Relaxed structures from a DFT study of one Ir atom on free-standing monolayer 1H-MoS2 with one S vacancy in the upper face, at 6% biaxial tension

They can include metastable forms and reference structures, such as a clean host or a free molecule. Learned potentials proposed many of the starting structures, and made any amorphous part.

A slab (IrMo27S53, net moment 3 μB), relaxed in r2SCAN+rVV10:
81
Lattice="15.1323 8.7367 0 -15.1323 8.7367 0 0 0 17" pbc="T T F"
S 1.718 3.587 6.844
S -1.675 2.976 6.968
S -11.511 8.546 7.025
S -8.232 8.589 7.039
S 11.529 8.631 6.957
S -1.89 14.362 6.993
S -6.662 5.747 7.086
S -3.357 5.837 7.079
S 6.651 5.786 7.093
S -0.042 6.095 7.057
S 3.374 6.124 7.059
S -5.029 8.688 7.099
S 8.317 8.689 7.079
S -1.714 8.794 7.106
S 5.043 8.808 7.112
S 1.661 8.864 7.111
S -10.301 11.499 7.12
S -6.817 11.59 7.089
S -3.475 11.57 7.081
S -0.04 11.649 7.107
S 3.39 11.638 7.109
S 6.748 11.619 7.098
S 10.078 11.609 7.065
S 1.758 14.447 7.053
S -5.164 14.482 7.07
S 5.146 14.457 7.1
S -0.263 17.164 7.256
Ir 0.614 1.683 7.484
Mo 2.835 1.716 8.435
Mo 13.167 9.607 8.353
Mo -3.357 3.871 8.542
Mo -0.005 4.16 8.463
Mo -0.15 15.139 8.461
Mo -3.473 15.449 8.537
Mo 3.349 4.276 8.578
Mo -8.303 6.705 8.601
Mo -5.02 6.748 8.597
Mo 8.33 6.748 8.581
Mo -1.71 6.874 8.604
Mo 5.046 6.893 8.614
Mo 1.662 6.972 8.613
Mo -9.833 9.459 8.576
Mo -6.702 9.636 8.602
Mo 10.009 9.641 8.556
Mo -3.405 9.687 8.612
Mo 6.722 9.711 8.613
Mo -0.037 9.76 8.618
Mo 3.363 9.758 8.629
Mo -1.813 12.534 8.58
Mo -8.493 12.566 8.579
Mo -5.14 12.555 8.582
Mo 1.701 12.592 8.6
Mo 5.09 12.569 8.618
Mo 8.44 12.566 8.591
Mo 3.459 15.421 8.556
S -1.64 2.846 9.917
S 1.734 3.246 10.014
S -11.656 8.693 10.014
S 11.71 8.672 10.014
S -10.195 11.557 10.016
S 1.693 14.564 10.043
S -6.656 5.74 10.11
S -3.348 5.78 10.082
S 6.677 5.771 10.09
S -0.03 5.953 10.1
S -5.035 8.681 10.115
S 8.372 8.687 10.093
S -1.717 8.778 10.124
S 5.056 8.798 10.134
S 1.651 8.851 10.137
S -6.816 11.609 10.087
S -3.47 11.605 10.108
S 6.771 11.625 10.121
S 10.129 11.593 10.056
S -0.054 11.682 10.096
S 3.376 11.663 10.13
S -5.125 14.508 10.065
S -1.81 14.465 10.063
S 5.108 14.504 10.093
S 3.362 6.07 10.156
S -8.261 8.597 10.154

A slab (Mo27S53), relaxed in r2SCAN+rVV10:
80
Lattice="15.1323 8.7367 0 -15.1323 8.7367 0 0 0 17" pbc="T T F"
S -1.699 2.918 6.984
S 1.698 2.918 6.983
S 5.049 2.914 7.015
S -6.729 5.825 7.012
S -3.366 5.826 7.012
S -0.001 5.816 7.016
S 3.364 5.826 7.012
S 6.726 5.825 7.012
S -11.756 8.748 6.977
S -8.401 8.737 7.008
S -5.042 8.735 7.015
S -1.681 8.732 7.018
S 1.679 8.732 7.018
S 5.04 8.736 7.015
S 8.399 8.737 7.008
S 11.754 8.748 6.976
S -6.721 11.649 7.012
S -3.358 11.644 7.016
S -0.001 11.639 7.026
S 3.355 11.644 7.016
S 6.719 11.649 7.012
S 10.081 11.651 7.015
S -1.655 14.543 6.993
S 1.653 14.543 6.994
S -5.035 14.563 7.01
S 5.033 14.563 7.01
S -0.001 -0.001 7.124
Mo -3.367 3.885 8.512
Mo -0.001 3.858 8.504
Mo 3.365 3.885 8.513
Mo 6.73 3.884 8.513
Mo -8.411 6.798 8.509
Mo -5.046 6.794 8.515
Mo -1.684 6.789 8.515
Mo 1.682 6.79 8.515
Mo 5.044 6.794 8.515
Mo 8.409 6.798 8.509
Mo -13.394 9.733 8.478
Mo -10.082 9.705 8.51
Mo -6.724 9.707 8.514
Mo -3.362 9.705 8.518
Mo -0.001 9.699 8.523
Mo 3.36 9.705 8.519
Mo 6.722 9.707 8.514
Mo 10.08 9.705 8.51
Mo 13.392 9.732 8.478
Mo -5.039 12.619 8.512
Mo -1.681 12.613 8.524
Mo 1.678 12.613 8.524
Mo 5.037 12.619 8.512
Mo 8.4 12.621 8.513
Mo -3.338 15.544 8.493
Mo -0.002 15.487 8.511
Mo 3.336 15.544 8.494
S -1.669 2.884 9.999
S 1.667 2.884 9.999
S -6.733 5.825 10.014
S -3.366 5.822 10.017
S -0.001 5.805 10.007
S 3.364 5.822 10.017
S 6.731 5.825 10.014
S 10.106 5.834 10
S -11.795 8.735 9.998
S -8.406 8.734 10.014
S -5.046 8.734 10.017
S -1.684 8.727 10.021
S 1.682 8.728 10.021
S 5.044 8.734 10.017
S 8.404 8.734 10.013
S 11.793 8.734 9.998
S -10.085 11.648 10.011
S -3.367 11.646 10.019
S -0.001 11.639 10.024
S 3.365 11.646 10.019
S 10.083 11.647 10.011
S -6.722 11.651 10.014
S 6.72 11.65 10.014
S -1.671 14.588 10.002
S 1.668 14.588 10.002
S 5.024 14.571 10
